Relaxed point defects in TcTa11Ge24 (C222)

Each is one defect in a periodic cell, named by the atoms that it adds and removes. Nearby atoms may have rearranged, and its site needn't be the most stable one. Unless it was free, the lattice is the bulk crystal's, which may come from another functional.

Ta in place of one Tc atom (Ge48Ta23Tc), relaxed in r2SCAN:
72
Lattice="4.9704 8.6089 0 4.9704 -8.6089 0 0 0 -13.488" pbc="T T T"
Ge 4.983 -7.199 -13.475
Ge 4.964 -1.406 -13.475
Tc 2.489 0.003 -13.486
Ge 7.46 2.899 -13.487
Ta 4.974 4.306 -13.477
Ge 1.241 -0.671 -11.264
Ge 3.737 0.675 -11.264
Ta 6.193 -6.436 -11.226
Ge 3.714 -5.007 -11.241
Ge 6.233 -3.597 -11.241
Ta 3.754 -2.169 -11.227
Ge 6.197 -0.699 -11.234
Ge 8.721 0.703 -11.234
Ta 6.19 2.15 -11.247
Ge 3.709 3.59 -11.242
Ge 6.239 5.023 -11.242
Ta 3.757 6.464 -11.247
Ta 3.732 -6.456 -8.992
Ge 6.24 -5.004 -8.983
Ge 3.707 -3.601 -8.984
Ta 1.251 -2.143 -8.999
Ta 6.215 -2.149 -8.991
Ge 3.755 -0.702 -8.988
Ge 8.731 -0.704 -8.991
Ge 1.222 0.706 -8.988
Ge 6.187 0.708 -8.991
Ta 3.726 2.147 -8.998
Ge 6.239 3.599 -8.995
Ge 3.708 5.014 -8.995
Ge 4.976 -7.195 -6.743
Ta 4.974 -4.302 -6.739
Ge 2.488 -2.891 -6.743
Ge 7.459 -2.89 -6.743
Ge 4.971 -1.41 -6.743
Ta 2.489 0.002 -6.743
Ta 7.459 0.002 -6.743
Ge 4.971 1.414 -6.743
Ge 2.488 2.895 -6.743
Ge 7.459 2.894 -6.743
Ta 4.974 4.307 -6.747
Ge 4.977 7.199 -6.743
Ge 3.708 -5.01 -4.49
Ge 6.24 -3.595 -4.49
Ta 3.726 -2.144 -4.487
Ge 1.223 -0.702 -4.497
Ge 6.187 -0.704 -4.495
Ge 3.755 0.706 -4.497
Ge 8.731 0.707 -4.495
Ta 1.251 2.147 -4.487
Ta 6.215 2.153 -4.494
Ge 3.707 3.605 -4.502
Ge 6.24 5.008 -4.502
Ta 3.732 6.46 -4.495
Ge 8.722 -0.699 -2.251
Ge 6.197 0.703 -2.252
Ta 3.755 2.173 -2.26
Ta 6.194 6.44 -2.259
Ta 3.757 -6.46 -2.238
Ge 6.239 -5.019 -2.244
Ge 3.709 -3.587 -2.244
Ta 6.191 -2.145 -2.238
Ge 3.736 -0.671 -2.221
Ge 1.24 0.675 -2.222
Ge 6.234 3.602 -2.244
Ge 3.715 5.012 -2.244
Ta 4.974 -4.303 -0.009
Ge 2.489 -2.869 0.001
Ge 7.459 -2.895 0.001
Ta 7.459 0.001 0.001
Ge 4.965 1.41 -0.011
Ge 2.489 2.871 0.001
Ge 4.985 7.203 -0.01

One Tc vacancy (Ge48Ta22Tc), relaxed in r2SCAN:
71
Lattice="4.9704 8.6089 0 4.9704 -8.6089 0 0 0 -13.488" pbc="T T T"
Ge 4.981 -7.193 -13.466
Ge 7.467 -2.893 -13.485
Ge 4.956 -1.419 -13.476
Tc 2.499 -0.041 -13.474
Ge 7.46 2.88 -13.476
Ta 4.979 4.316 -13.458
Ge 1.206 -0.67 -11.289
Ge 3.731 0.678 -11.272
Ge 6.261 5.031 -11.25
Ta 6.196 -6.431 -11.23
Ge 3.706 -4.997 -11.245
Ge 6.233 -3.594 -11.243
Ta 3.757 -2.17 -11.224
Ge 6.194 -0.692 -11.241
Ge 8.731 0.689 -11.238
Ta 6.186 2.15 -11.241
Ge 3.711 3.592 -11.24
Ta 3.749 6.468 -11.244
Ta 3.732 -6.453 -8.991
Ge 6.245 -5.004 -8.986
Ge 3.705 -3.592 -8.977
Ta 1.255 -2.137 -9.005
Ta 6.215 -2.148 -8.994
Ge 3.752 -0.697 -8.992
Ge 8.737 -0.71 -8.982
Ge 1.227 0.705 -8.995
Ge 6.185 0.707 -8.993
Ta 3.728 2.146 -9.001
Ge 6.241 3.608 -9.002
Ge 3.708 5.014 -8.996
Ta 4.975 4.31 -6.751
Ge 4.983 -7.213 -6.741
Ta 4.974 -4.31 -6.745
Ge 2.471 -2.909 -6.731
Ge 7.456 -2.893 -6.749
Ge 4.968 -1.413 -6.747
Ta 2.483 -0.003 -6.741
Ta 7.456 0.003 -6.749
Ge 4.974 1.413 -6.744
Ge 2.488 2.891 -6.741
Ge 7.451 2.91 -6.738
Ge 4.99 7.215 -6.732
Ge 3.713 -5.016 -4.495
Ge 6.231 -3.606 -4.482
Ta 8.684 -2.154 -4.524
Ta 3.734 -2.146 -4.509
Ge 6.195 -0.698 -4.485
Ge 3.746 0.701 -4.507
Ge 8.721 0.716 -4.498
Ta 1.254 2.133 -4.488
Ta 6.197 2.177 -4.488
Ge 3.713 3.607 -4.5
Ge 1.267 -0.821 -4.4
Ge 6.186 5.129 -4.418
Ge 8.799 -0.724 -2.251
Ge 6.198 0.701 -2.252
Ta 3.741 2.151 -2.264
Ta 3.756 -6.455 -2.232
Ge 6.242 -5.02 -2.243
Ge 3.648 -3.565 -2.242
Ta 6.201 -2.148 -2.228
Ge 3.722 -0.685 -2.223
Ge 1.225 0.62 -2.205
Ge 6.252 3.661 -2.241
Ge 3.732 5.024 -2.247
Ge 2.422 -2.764 -0.069
Ge 5.052 7.099 -0.092
Ta 4.968 -4.288 -0.011
Ta 7.467 -0.009 -0.001
Ge 4.977 1.411 -0.016
Ge 2.487 2.896 -0.007
